Relaxed structures from a DFT study of H at the Σ11 (113)[1-10] symmetric tilt grain boundary in bcc Mo

They can include metastable forms and reference structures, such as a clean host or a free molecule. Learned potentials proposed many of the starting structures, and made any amorphous part.

A periodic cell (HMo168), relaxed in r2SCAN with the first 24 atoms held:
169
Lattice="6.6838 7.3892 0 -6.6838 7.3892 0 0 0 27.1508" pbc="T T T"
Mo -1.114 4.393 0.204
Mo 3.342 4.393 0.204
Mo -5.57 7.175 0.159
Mo -1.114 7.175 0.159
Mo 3.342 7.175 0.159
Mo 1.114 11.782 0.204
Mo -1.114 1.754 0.411
Mo -3.342 9.143 0.411
Mo 1.114 9.143 0.411
Mo -3.342 6.43 1.465
Mo 1.114 6.43 1.465
Mo 5.57 6.43 1.465
Mo -3.342 3.718 1.669
Mo 1.114 3.717 1.669
Mo -1.114 11.107 1.669
Mo -5.57 8.432 25.178
Mo -1.114 8.432 25.178
Mo 3.342 8.432 25.178
Mo 1.114 3.627 25.896
Mo -1.114 11.016 25.896
Mo 3.342 11.016 25.896
Mo -3.342 6.364 26.037
Mo 1.114 6.364 26.037
Mo 5.57 6.364 26.037
Mo -5.57 8.52 2.287
Mo -1.114 8.52 2.287
Mo 3.342 8.52 2.287
Mo -1.115 5.721 2.753
Mo 3.341 5.721 2.753
Mo 1.113 13.111 2.753
Mo -1.115 3.079 3.089
Mo -3.343 10.469 3.089
Mo 1.113 10.469 3.089
Mo -3.341 7.797 3.659
Mo 1.114 7.797 3.659
Mo 5.57 7.797 3.659
Mo -3.342 5.052 4.149
Mo 1.113 5.052 4.15
Mo -1.115 12.442 4.149
Mo 1.115 2.413 4.574
Mo -1.112 9.803 4.575
Mo 3.343 9.803 4.575
Mo -5.569 7.097 5.077
Mo -1.113 7.097 5.077
Mo 3.342 7.097 5.077
Mo -1.113 4.411 5.552
Mo 3.342 4.411 5.552
Mo 1.115 11.801 5.551
Mo -1.113 1.745 6
Mo -3.341 9.134 6
Mo 1.115 9.134 6.001
Mo -3.339 6.439 6.486
Mo 1.116 6.44 6.487
Mo 5.571 6.439 6.487
Mo -3.34 3.747 6.971
Mo 1.116 3.747 6.974
Mo -1.113 11.137 6.971
Mo -5.568 8.452 7.447
Mo -1.111 8.451 7.45
Mo 3.343 8.451 7.45
Mo -1.111 5.751 7.937
Mo 3.343 5.751 7.937
Mo 1.116 13.141 7.935
Mo -1.111 3.084 8.393
Mo -3.338 10.473 8.393
Mo 1.117 10.475 8.389
Mo -3.338 7.798 8.849
Mo 5.571 7.798 8.849
Mo 1.116 7.794 8.856
Mo -3.339 5.079 9.36
Mo 1.116 5.077 9.361
Mo -1.112 12.469 9.361
Mo 1.117 2.449 9.807
Mo -1.11 9.843 9.805
Mo 3.345 9.843 9.805
Mo -5.567 7.088 10.252
Mo -1.109 7.086 10.258
Mo 3.343 7.086 10.259
Mo -1.11 4.416 10.887
Mo 3.346 4.416 10.887
Mo 1.118 11.812 10.888
Mo -1.11 1.768 11.191
Mo -3.338 9.157 11.192
Mo 1.118 9.172 11.185
Mo -3.337 6.352 11.598
Mo 1.117 6.353 11.613
Mo 5.572 6.352 11.6
Mo -3.336 3.776 12.316
Mo 1.117 3.756 12.307
Mo -1.112 11.165 12.317
Mo -5.566 8.41 12.461
Mo -1.109 8.429 12.459
Mo 3.345 8.43 12.46
Mo -3.326 7.6 13.74
Mo 5.566 7.602 13.741
Mo 1.119 7.667 13.742
Mo -1.115 2.991 13.771
H 1.147 5.618 13.838
Mo -3.334 10.377 13.77
Mo 1.117 10.412 13.773
Mo -1.076 5.643 13.908
Mo 3.306 5.638 13.9
Mo 1.116 13.047 13.952
Mo -5.564 8.367 15.036
Mo -1.11 8.381 15.046
Mo 3.349 8.381 15.046
Mo -3.333 3.704 15.234
Mo 1.118 3.695 15.237
Mo -1.115 11.093 15.233
Mo -3.336 6.284 15.877
Mo 1.117 6.293 15.878
Mo 5.571 6.284 15.877
Mo -1.108 1.693 16.326
Mo -3.339 9.082 16.326
Mo 1.118 9.096 16.334
Mo -1.109 4.338 16.657
Mo 3.345 4.338 16.656
Mo 1.118 11.728 16.658
Mo -5.567 7.005 17.235
Mo -1.111 7.007 17.237
Mo 3.345 7.007 17.237
Mo 1.119 2.36 17.718
Mo -1.111 9.752 17.724
Mo 3.348 9.752 17.724
Mo -3.34 4.998 18.151
Mo 1.116 4.995 18.154
Mo -1.112 12.387 18.151
Mo -3.339 7.705 18.656
Mo 1.117 7.704 18.654
Mo 5.572 7.706 18.656
Mo -1.111 2.997 19.128
Mo -3.338 10.386 19.128
Mo 1.117 10.388 19.132
Mo -1.111 5.662 19.574
Mo 3.343 5.662 19.574
Mo 1.116 13.052 19.575
Mo -5.568 8.358 20.062
Mo -1.111 8.358 20.062
Mo 3.343 8.358 20.062
Mo 1.116 3.659 20.547
Mo -1.112 11.049 20.549
Mo 3.344 11.049 20.549
Mo -3.34 6.342 21.026
Mo 1.115 6.343 21.026
Mo 5.571 6.342 21.026
Mo -1.112 1.654 21.515
Mo -3.34 9.043 21.514
Mo 1.116 9.044 21.514
Mo -1.113 4.319 21.968
Mo 3.342 4.319 21.968
Mo 1.115 11.709 21.969
Mo -5.568 6.993 22.426
Mo -1.113 6.993 22.425
Mo 3.343 6.993 22.425
Mo 1.115 2.322 22.938
Mo -1.113 9.711 22.938
Mo 3.343 9.711 22.938
Mo -3.342 4.947 23.384
Mo 1.114 4.947 23.384
Mo -1.114 12.336 23.384
Mo -3.341 7.702 23.832
Mo 1.114 7.702 23.832
Mo 5.57 7.702 23.832
Mo -1.114 2.981 24.471
Mo -3.342 10.37 24.471
Mo 1.114 10.37 24.471
Mo -1.113 5.626 24.766
Mo 3.343 5.626 24.766
Mo 1.115 13.016 24.766

A periodic cell (HMo168), relaxed in r2SCAN with the first 24 atoms held:
169
Lattice="6.6838 7.3892 0 -6.6838 7.3892 0 0 0 27.1508" pbc="T T T"
Mo -1.114 4.393 0.204
Mo 3.342 4.393 0.204
Mo -5.57 7.175 0.159
Mo -1.114 7.175 0.159
Mo 3.342 7.175 0.159
Mo 1.114 11.782 0.204
Mo -1.114 1.754 0.411
Mo -3.342 9.143 0.411
Mo 1.114 9.143 0.411
Mo -3.342 6.43 1.465
Mo 1.114 6.43 1.465
Mo 5.57 6.43 1.465
Mo -3.342 3.718 1.669
Mo 1.114 3.717 1.669
Mo -1.114 11.107 1.669
Mo -5.57 8.432 25.178
Mo -1.114 8.432 25.178
Mo 3.342 8.432 25.178
Mo 1.114 3.627 25.896
Mo -1.114 11.016 25.896
Mo 3.342 11.016 25.896
Mo -3.342 6.364 26.037
Mo 1.114 6.364 26.037
Mo 5.57 6.364 26.037
Mo -5.569 8.517 2.287
Mo -1.114 8.517 2.287
Mo 3.342 8.517 2.287
Mo -1.115 5.718 2.752
Mo 3.341 5.718 2.752
Mo 1.113 13.107 2.752
Mo -1.115 3.075 3.087
Mo -3.343 10.464 3.088
Mo 1.113 10.464 3.087
Mo -3.342 7.792 3.66
Mo 1.114 7.792 3.659
Mo 5.57 7.791 3.659
Mo -3.342 5.047 4.148
Mo 1.113 5.047 4.148
Mo -1.114 12.435 4.147
Mo 1.116 2.407 4.572
Mo -1.113 9.795 4.574
Mo 3.342 9.796 4.572
Mo -5.569 7.089 5.075
Mo -1.113 7.089 5.076
Mo 3.343 7.089 5.075
Mo -1.113 4.404 5.548
Mo 3.343 4.403 5.549
Mo 1.114 11.792 5.549
Mo -1.113 1.736 6
Mo -3.341 9.124 6.001
Mo 1.114 9.124 6
Mo -3.339 6.428 6.487
Mo 1.115 6.428 6.487
Mo 5.572 6.428 6.485
Mo -3.341 3.737 6.969
Mo 1.116 3.737 6.969
Mo -1.112 11.126 6.968
Mo -5.566 8.44 7.445
Mo 3.342 8.44 7.445
Mo -1.113 8.437 7.451
Mo -1.112 5.739 7.938
Mo 3.344 5.74 7.932
Mo 1.116 13.129 7.932
Mo -1.111 3.072 8.388
Mo -3.338 10.461 8.388
Mo 1.116 10.461 8.389
Mo 5.572 7.781 8.849
Mo -3.336 7.78 8.854
Mo 1.113 7.78 8.854
Mo -3.34 5.065 9.361
Mo 1.116 5.065 9.361
Mo -1.112 12.453 9.358
Mo 1.12 2.433 9.796
Mo -1.111 9.824 9.8
Mo 3.342 9.822 9.796
Mo -5.568 7.074 10.254
Mo -1.112 7.065 10.277
Mo 3.346 7.074 10.253
Mo -1.11 4.393 10.866
Mo 3.35 4.405 10.875
Mo 1.113 11.793 10.876
Mo -1.111 1.755 11.187
Mo -3.334 9.142 11.181
Mo 1.114 9.14 11.183
Mo -3.35 6.34 11.623
Mo 1.128 6.339 11.622
Mo 5.574 6.339 11.604
Mo -3.353 3.744 12.283
Mo 1.131 3.745 12.284
Mo -1.111 11.156 12.303
Mo -5.565 8.412 12.458
Mo -1.111 8.433 12.474
Mo 3.346 8.411 12.458
Mo -1.114 5.668 13.476
Mo -1.111 3.006 13.738
Mo 5.576 7.602 13.739
Mo -3.351 7.629 13.754
Mo 1.133 7.622 13.756
Mo -3.338 10.4 13.76
Mo 1.115 10.398 13.76
Mo 3.344 5.646 13.867
Mo 1.119 13.034 13.864
Mo -5.568 8.395 15.041
Mo 3.35 8.395 15.041
Mo -1.108 8.365 15.054
Mo -3.337 3.723 15.204
Mo 1.115 3.725 15.205
Mo -1.11 11.095 15.223
H -1.156 6.166 15.501
Mo -3.329 6.308 15.891
Mo 1.111 6.309 15.896
Mo 5.574 6.299 15.876
Mo -1.11 1.71 16.32
Mo -3.343 9.113 16.326
Mo 1.123 9.113 16.326
Mo -1.11 4.371 16.63
Mo 3.341 4.36 16.64
Mo 1.123 11.749 16.64
Mo -5.564 7.023 17.23
Mo 3.342 7.022 17.23
Mo -1.11 7.058 17.305
Mo 1.111 2.392 17.712
Mo -1.109 9.781 17.721
Mo 3.353 9.781 17.712
Mo -1.112 12.409 18.145
Mo -3.341 5.018 18.156
Mo 1.117 5.018 18.157
Mo -3.349 7.733 18.665
Mo 1.126 7.734 18.666
Mo 5.573 7.728 18.655
Mo -1.111 3.016 19.122
Mo -3.341 10.408 19.127
Mo 1.119 10.409 19.127
Mo -1.112 5.679 19.585
Mo 3.346 5.679 19.571
Mo 1.114 13.069 19.572
Mo -5.571 8.375 20.058
Mo -1.112 8.384 20.075
Mo 3.348 8.375 20.058
Mo 1.116 3.674 20.548
Mo -1.112 11.064 20.546
Mo 3.344 11.063 20.547
Mo -3.342 6.359 21.028
Mo 1.117 6.359 21.028
Mo 5.571 6.358 21.024
Mo -1.112 1.667 21.515
Mo -3.341 9.059 21.517
Mo 1.117 9.059 21.518
Mo -1.114 4.329 21.967
Mo 3.342 4.332 21.967
Mo 1.115 11.721 21.967
Mo -5.569 7.004 22.425
Mo -1.113 7.004 22.427
Mo 3.344 7.005 22.424
Mo 1.115 2.331 22.937
Mo -1.113 9.723 22.942
Mo 3.344 9.72 22.937
Mo -3.343 4.955 23.384
Mo 1.114 4.955 23.384
Mo -1.114 12.345 23.383
Mo -3.342 7.71 23.833
Mo 1.114 7.71 23.833
Mo 5.57 7.71 23.833
Mo -1.114 2.987 24.47
Mo -3.342 10.377 24.472
Mo 1.114 10.377 24.472
Mo -1.113 5.63 24.766
Mo 3.343 5.631 24.765
Mo 1.115 13.02 24.766

A periodic cell (HMo168), relaxed in r2SCAN with the first 24 atoms held:
169
Lattice="6.6838 7.3892 0 -6.6838 7.3892 0 0 0 27.1508" pbc="T T T"
Mo -1.114 4.393 0.204
Mo 3.342 4.393 0.204
Mo -5.57 7.175 0.159
Mo -1.114 7.175 0.159
Mo 3.342 7.175 0.159
Mo 1.114 11.782 0.204
Mo -1.114 1.754 0.411
Mo -3.342 9.143 0.411
Mo 1.114 9.143 0.411
Mo -3.342 6.43 1.465
Mo 1.114 6.43 1.465
Mo 5.57 6.43 1.465
Mo -3.342 3.718 1.669
Mo 1.114 3.717 1.669
Mo -1.114 11.107 1.669
Mo -5.57 8.432 25.178
Mo -1.114 8.432 25.178
Mo 3.342 8.432 25.178
Mo 1.114 3.627 25.896
Mo -1.114 11.016 25.896
Mo 3.342 11.016 25.896
Mo -3.342 6.364 26.037
Mo 1.114 6.364 26.037
Mo 5.57 6.364 26.037
Mo -5.57 8.522 2.286
Mo -1.115 8.523 2.285
Mo 3.341 8.522 2.286
Mo -1.115 5.723 2.752
Mo 3.341 5.724 2.753
Mo 1.112 13.113 2.753
Mo -1.115 3.082 3.089
Mo -3.344 10.472 3.088
Mo 1.112 10.472 3.088
Mo -3.343 7.801 3.658
Mo 1.113 7.801 3.658
Mo 5.569 7.801 3.659
Mo -3.344 5.057 4.148
Mo 1.112 5.057 4.148
Mo -1.116 12.447 4.149
Mo 1.114 2.418 4.574
Mo -1.114 9.809 4.572
Mo 3.342 9.807 4.574
Mo -5.571 7.102 5.076
Mo -1.115 7.103 5.074
Mo 3.342 7.102 5.076
Mo -1.115 4.416 5.551
Mo 3.341 4.418 5.551
Mo 1.113 11.807 5.551
Mo -1.115 1.751 5.999
Mo -3.343 9.141 5.998
Mo 1.113 9.141 5.998
Mo -3.343 6.447 6.485
Mo 1.115 6.446 6.484
Mo 5.57 6.446 6.487
Mo -3.342 3.754 6.972
Mo 1.113 3.754 6.971
Mo -1.114 11.143 6.971
Mo -1.114 8.465 7.44
Mo 3.344 8.46 7.449
Mo -5.572 8.46 7.45
Mo -1.114 5.758 7.927
Mo 3.343 5.759 7.936
Mo 1.113 13.148 7.936
Mo -1.113 3.093 8.396
Mo -3.343 10.483 8.392
Mo 1.116 10.484 8.392
Mo -3.348 7.81 8.847
Mo 1.119 7.811 8.845
Mo 5.57 7.808 8.85
Mo -3.343 5.088 9.356
Mo 1.114 5.089 9.355
Mo -1.114 12.479 9.363
Mo 1.111 2.466 9.81
Mo -1.113 9.858 9.806
Mo 3.346 9.855 9.81
Mo -1.113 7.122 10.21
Mo -5.567 7.094 10.258
Mo 3.339 7.094 10.257
Mo -1.112 4.429 10.898
Mo 3.34 4.428 10.896
Mo 1.119 11.817 10.896
Mo -1.113 1.774 11.195
Mo -3.343 9.175 11.19
Mo 1.116 9.175 11.189
Mo -3.338 6.36 11.606
Mo 1.115 6.363 11.598
Mo 5.571 6.357 11.6
H -1.192 6.21 12.016
Mo -3.349 3.769 12.331
Mo 1.121 3.774 12.33
Mo -1.113 11.161 12.323
Mo -5.571 8.429 12.461
Mo -1.113 8.419 12.463
Mo 3.344 8.427 12.461
Mo -3.355 7.634 13.74
Mo 1.129 7.628 13.737
Mo 5.573 7.603 13.74
Mo -1.115 3.002 13.784
Mo -3.341 10.403 13.779
Mo 1.112 10.4 13.778
Mo 3.335 5.65 13.967
Mo 1.121 13.038 13.959
Mo -1.117 5.661 14.059
Mo -5.569 8.371 15.044
Mo -1.112 8.375 15.043
Mo 3.346 8.369 15.043
Mo 1.117 3.688 15.247
Mo -1.113 11.084 15.241
Mo 3.339 11.076 15.247
Mo -3.345 6.279 15.862
Mo 1.117 6.279 15.863
Mo 5.571 6.277 15.872
Mo -1.114 1.685 16.331
Mo -3.341 9.076 16.335
Mo 1.114 9.075 16.334
Mo -1.113 4.325 16.665
Mo 3.344 4.328 16.666
Mo 1.114 11.717 16.665
Mo -5.569 6.998 17.239
Mo -1.114 6.997 17.236
Mo 3.342 6.998 17.238
Mo 1.115 2.352 17.727
Mo -1.112 9.742 17.726
Mo 3.344 9.741 17.726
Mo -3.342 4.991 18.152
Mo 1.113 4.991 18.152
Mo -1.114 12.38 18.153
Mo -3.341 7.696 18.655
Mo 1.114 7.696 18.655
Mo 5.57 7.696 18.657
Mo -1.114 2.991 19.132
Mo -3.341 10.381 19.132
Mo 1.114 10.381 19.131
Mo -1.114 5.657 19.576
Mo 3.342 5.657 19.578
Mo 1.114 13.046 19.578
Mo -5.57 8.352 20.066
Mo -1.114 8.352 20.064
Mo 3.341 8.352 20.066
Mo 1.114 3.654 20.55
Mo -1.114 11.043 20.55
Mo 3.341 11.043 20.55
Mo -3.342 6.337 21.027
Mo 1.113 6.337 21.027
Mo 5.569 6.337 21.027
Mo -1.114 1.649 21.515
Mo -3.341 9.038 21.515
Mo 1.114 9.038 21.515
Mo -1.115 4.315 21.971
Mo 3.341 4.315 21.97
Mo 1.113 11.704 21.97
Mo -5.57 6.99 22.427
Mo -1.114 6.989 22.427
Mo 3.342 6.99 22.427
Mo 1.114 2.319 22.94
Mo -1.114 9.708 22.939
Mo 3.342 9.708 22.94
Mo -3.343 4.944 23.385
Mo 1.113 4.944 23.385
Mo -1.115 12.333 23.385
Mo -3.342 7.7 23.832
Mo 1.114 7.7 23.832
Mo 5.569 7.7 23.832
Mo -1.115 2.979 24.471
Mo -3.343 10.368 24.471
Mo 1.113 10.368 24.472
Mo -1.113 5.625 24.767
Mo 3.343 5.625 24.767
Mo 1.114 13.014 24.767

A slab (HMo168), relaxed in r2SCAN with the first 24 atoms held:
169
Lattice="6.6838 7.3892 0 -6.6838 7.3892 0 0 0 38.97" pbc="T T F"
Mo -5.569 8.437 18.043
Mo -1.113 8.437 18.043
Mo 3.343 8.437 18.043
Mo 1.115 3.625 18.766
Mo -1.113 11.015 18.766
Mo 3.343 11.015 18.766
Mo -3.341 6.361 18.899
Mo 1.115 6.361 18.899
Mo 5.571 6.361 18.899
Mo -1.113 4.411 20.211
Mo 3.343 4.411 20.211
Mo -5.569 7.198 20.186
Mo -1.113 7.197 20.186
Mo 3.343 7.198 20.186
Mo 1.115 11.8 20.211
Mo -1.113 1.77 20.384
Mo -3.341 9.159 20.384
Mo 1.115 9.159 20.384
Mo -3.341 6.44 21.475
Mo 1.115 6.44 21.475
Mo 5.571 6.44 21.475
Mo -3.341 3.725 21.682
Mo 1.115 3.724 21.682
Mo -1.113 11.114 21.682
Mo -3.343 7.728 6.513
Mo 1.113 7.728 6.513
Mo 5.569 7.728 6.513
Mo -1.115 2.901 6.932
Mo -3.343 10.291 6.932
Mo 1.113 10.29 6.932
Mo -1.114 5.6 7.366
Mo 3.341 5.6 7.366
Mo 1.113 12.989 7.366
Mo -5.57 8.327 7.699
Mo -1.114 8.327 7.699
Mo 3.342 8.327 7.699
Mo 1.115 3.621 8.156
Mo -1.113 11.01 8.156
Mo 3.342 11.01 8.156
Mo -3.342 6.35 8.604
Mo 1.114 6.35 8.604
Mo 5.57 6.35 8.604
Mo -1.112 1.691 9.157
Mo -3.34 9.081 9.157
Mo 1.116 9.081 9.157
Mo -1.112 4.372 9.605
Mo 3.344 4.372 9.605
Mo 1.116 11.762 9.605
Mo -5.569 7.044 10.102
Mo -1.113 7.044 10.102
Mo 3.343 7.044 10.102
Mo 1.115 2.325 10.552
Mo -1.113 9.714 10.552
Mo 3.343 9.714 10.552
Mo -3.341 4.999 11.035
Mo 1.115 4.999 11.034
Mo -1.113 12.388 11.035
Mo -3.342 7.679 11.515
Mo 1.114 7.679 11.515
Mo 5.57 7.679 11.515
Mo -1.113 2.985 12.008
Mo -3.341 10.374 12.008
Mo 1.115 10.374 12.008
Mo -1.114 5.663 12.465
Mo 3.342 5.663 12.465
Mo 1.114 13.053 12.465
Mo -5.569 8.36 12.944
Mo -1.113 8.36 12.944
Mo 3.343 8.36 12.944
Mo 1.115 3.65 13.4
Mo -1.113 11.039 13.4
Mo 3.342 11.039 13.4
Mo -3.341 6.343 13.88
Mo 1.115 6.343 13.88
Mo 5.571 6.343 13.88
Mo -1.113 1.651 14.368
Mo -3.341 9.04 14.368
Mo 1.115 9.04 14.368
Mo -1.113 4.322 14.841
Mo 3.343 4.321 14.841
Mo 1.115 11.711 14.841
Mo -5.569 6.999 15.294
Mo -1.113 6.999 15.293
Mo 3.343 6.999 15.293
Mo 1.115 2.323 15.811
Mo -1.113 9.712 15.811
Mo 3.343 9.712 15.811
Mo -3.341 4.943 16.243
Mo 1.114 4.943 16.243
Mo -1.114 12.332 16.243
Mo -3.341 7.696 16.695
Mo 1.115 7.697 16.695
Mo 5.57 7.696 16.695
Mo -1.114 2.978 17.334
Mo -3.342 10.368 17.334
Mo 1.114 10.368 17.333
Mo -1.113 5.626 17.643
Mo 3.343 5.626 17.643
Mo 1.115 13.015 17.643
Mo -5.568 8.527 22.31
Mo -1.112 8.526 22.312
Mo 3.343 8.526 22.312
Mo -1.113 5.727 22.775
Mo 3.342 5.727 22.775
Mo 1.114 13.118 22.776
Mo -1.113 3.086 23.092
Mo -3.342 10.476 23.091
Mo 1.115 10.476 23.092
Mo -3.341 7.811 23.676
Mo 1.115 7.811 23.677
Mo 5.571 7.811 23.676
Mo -3.339 5.066 24.158
Mo 1.115 5.068 24.158
Mo -1.115 12.456 24.158
Mo 1.115 2.426 24.595
Mo -1.112 9.815 24.592
Mo 3.343 9.815 24.592
Mo -5.568 7.106 25.095
Mo -1.113 7.111 25.101
Mo 3.343 7.111 25.101
Mo -1.114 4.419 25.576
Mo 3.342 4.419 25.576
Mo 1.114 11.807 25.573
Mo -1.112 1.756 26.013
Mo -3.342 9.145 26.013
Mo 1.115 9.146 26.011
Mo -3.341 6.449 26.494
Mo 1.115 6.447 26.495
Mo 5.571 6.449 26.494
Mo -3.339 3.764 26.973
Mo 1.115 3.769 26.968
Mo -1.115 11.154 26.972
Mo -5.569 8.464 27.467
Mo -1.114 8.459 27.458
Mo 3.344 8.459 27.458
Mo -1.108 5.78 27.948
Mo 3.339 5.78 27.948
Mo 1.115 13.167 27.946
Mo -1.109 3.103 28.419
Mo -3.345 10.493 28.419
Mo 1.115 10.492 28.414
Mo -3.337 7.824 28.869
Mo 1.116 7.833 28.866
Mo 5.568 7.824 28.869
Mo 1.115 5.149 29.379
Mo -3.339 5.153 29.363
Mo -1.115 12.543 29.363
Mo 1.115 2.439 29.788
Mo -1.113 9.858 29.816
Mo 3.343 9.858 29.816
Mo -5.57 7.124 30.361
Mo -1.11 7.13 30.368
Mo 3.338 7.13 30.368
Mo -1.114 4.394 30.814
Mo 3.341 4.394 30.813
Mo 1.114 11.793 30.81
Mo -1.099 1.719 31.267
Mo -3.357 9.109 31.267
Mo 1.114 9.1 31.278
Mo -3.345 6.381 31.6
Mo 1.114 6.364 31.635
Mo 5.574 6.382 31.6
Mo -1.117 11.067 32.03
Mo 3.343 11.068 32.03
Mo 1.113 3.707 32.103
Mo -5.571 8.542 32.464
Mo -1.119 8.52 32.463
Mo 3.345 8.519 32.463
H 1.122 5.267 33.177

A slab (HMo168), relaxed in r2SCAN with the first 24 atoms held:
169
Lattice="6.6838 7.3892 0 -6.6838 7.3892 0 0 0 38.97" pbc="T T F"
Mo -5.569 8.437 18.043
Mo -1.113 8.437 18.043
Mo 3.343 8.437 18.043
Mo 1.115 3.625 18.766
Mo -1.113 11.015 18.766
Mo 3.343 11.015 18.766
Mo -3.341 6.361 18.899
Mo 1.115 6.361 18.899
Mo 5.571 6.361 18.899
Mo -1.113 4.411 20.211
Mo 3.343 4.411 20.211
Mo -5.569 7.198 20.186
Mo -1.113 7.197 20.186
Mo 3.343 7.198 20.186
Mo 1.115 11.8 20.211
Mo -1.113 1.77 20.384
Mo -3.341 9.159 20.384
Mo 1.115 9.159 20.384
Mo -3.341 6.44 21.475
Mo 1.115 6.44 21.475
Mo 5.571 6.44 21.475
Mo -3.341 3.725 21.682
Mo 1.115 3.724 21.682
Mo -1.113 11.114 21.682
H 3.337 4.483 5.79
Mo 1.098 7.735 6.51
Mo 5.562 7.736 6.509
Mo -3.354 7.757 6.509
Mo -1.124 2.897 6.938
Mo -3.354 10.314 6.865
Mo 1.1 10.284 6.938
Mo 3.331 5.578 7.335
Mo -1.129 5.597 7.371
Mo 1.108 12.986 7.372
Mo -5.565 8.329 7.702
Mo -1.139 8.329 7.702
Mo 3.333 8.321 7.691
Mo 1.105 3.614 8.158
Mo -1.124 11.003 8.16
Mo 3.333 11.012 8.164
Mo -3.351 6.345 8.608
Mo 1.109 6.352 8.601
Mo 5.556 6.351 8.6
Mo -1.122 1.689 9.156
Mo -3.35 9.049 9.185
Mo 1.106 9.078 9.156
Mo -1.119 4.372 9.606
Mo 3.334 4.368 9.59
Mo 1.104 11.762 9.606
Mo -5.581 7.042 10.102
Mo -1.118 7.041 10.103
Mo 3.334 7.051 10.103
Mo 1.111 2.325 10.547
Mo -1.126 9.715 10.547
Mo 3.334 9.713 10.553
Mo -3.35 4.999 11.034
Mo 1.111 5.001 11.032
Mo -1.126 12.39 11.031
Mo -3.349 7.686 11.508
Mo 1.105 7.681 11.517
Mo 5.563 7.681 11.516
Mo -1.119 2.985 12.007
Mo -3.349 10.378 12.012
Mo 1.105 10.375 12.007
Mo -1.121 5.665 12.463
Mo 3.335 5.663 12.462
Mo 1.107 13.054 12.463
Mo -5.575 8.359 12.945
Mo -1.121 8.359 12.946
Mo 3.336 8.36 12.948
Mo 1.108 3.651 13.399
Mo -1.12 11.04 13.399
Mo 3.336 11.039 13.401
Mo -3.346 6.339 13.886
Mo 1.11 6.343 13.88
Mo 5.565 6.343 13.88
Mo -1.118 1.652 14.369
Mo -3.347 9.041 14.366
Mo 1.11 9.041 14.369
Mo -1.116 4.321 14.842
Mo 3.338 4.322 14.843
Mo 1.108 11.71 14.842
Mo -5.574 7 15.293
Mo -1.117 7 15.293
Mo 3.338 6.999 15.293
Mo 1.112 2.323 15.812
Mo -1.117 9.712 15.812
Mo 3.339 9.714 15.812
Mo -3.345 4.946 16.24
Mo 1.111 4.944 16.242
Mo -1.117 12.333 16.242
Mo -3.344 7.698 16.697
Mo 1.112 7.698 16.695
Mo 5.568 7.697 16.695
Mo -1.116 2.98 17.331
Mo -3.344 10.368 17.333
Mo 1.112 10.369 17.332
Mo -1.115 5.627 17.643
Mo 3.341 5.627 17.644
Mo 1.113 13.016 17.643
Mo -5.568 8.527 22.312
Mo -1.112 8.527 22.312
Mo 3.344 8.527 22.312
Mo -1.114 5.727 22.774
Mo 3.342 5.727 22.774
Mo 1.114 13.116 22.774
Mo -1.113 3.088 23.093
Mo -3.341 10.477 23.093
Mo 1.115 10.477 23.093
Mo -3.341 7.812 23.676
Mo 1.115 7.812 23.676
Mo 5.571 7.812 23.676
Mo -3.341 5.069 24.159
Mo 1.115 5.069 24.159
Mo -1.113 12.459 24.159
Mo 1.116 2.427 24.593
Mo -1.112 9.816 24.593
Mo 3.344 9.816 24.593
Mo -5.568 7.113 25.1
Mo -1.112 7.113 25.1
Mo 3.343 7.113 25.1
Mo -1.114 4.42 25.574
Mo 3.342 4.42 25.574
Mo 1.114 11.81 25.574
Mo -1.112 1.758 26.014
Mo -3.34 9.147 26.015
Mo 1.116 9.148 26.014
Mo -3.34 6.45 26.492
Mo 1.115 6.45 26.492
Mo 5.571 6.45 26.492
Mo -3.34 3.766 26.972
Mo 1.115 3.766 26.972
Mo -1.112 11.155 26.972
Mo -5.568 8.459 27.46
Mo -1.113 8.459 27.46
Mo 3.343 8.459 27.459
Mo -1.112 5.78 27.945
Mo 3.344 5.78 27.945
Mo 1.116 13.169 27.945
Mo -1.112 3.105 28.414
Mo -3.34 10.495 28.414
Mo 1.116 10.495 28.414
Mo -3.34 7.829 28.869
Mo 1.116 7.829 28.868
Mo 5.572 7.829 28.868
Mo -3.34 5.156 29.364
Mo 1.116 5.156 29.364
Mo -1.112 12.545 29.364
Mo 1.116 2.474 29.816
Mo -1.112 9.863 29.816
Mo 3.344 9.863 29.816
Mo -5.569 7.132 30.364
Mo -1.113 7.132 30.364
Mo 3.342 7.132 30.364
Mo -1.114 4.404 30.817
Mo 3.342 4.404 30.817
Mo 1.114 11.794 30.817
Mo -1.113 1.719 31.27
Mo -3.341 9.108 31.27
Mo 1.115 9.108 31.27
Mo -3.341 6.388 31.605
Mo 1.115 6.389 31.605
Mo 5.571 6.388 31.605
Mo 1.114 3.687 32.036
Mo -1.114 11.076 32.036
Mo 3.342 11.076 32.036
Mo -5.57 8.512 32.459
Mo -1.114 8.512 32.459
Mo 3.342 8.512 32.459
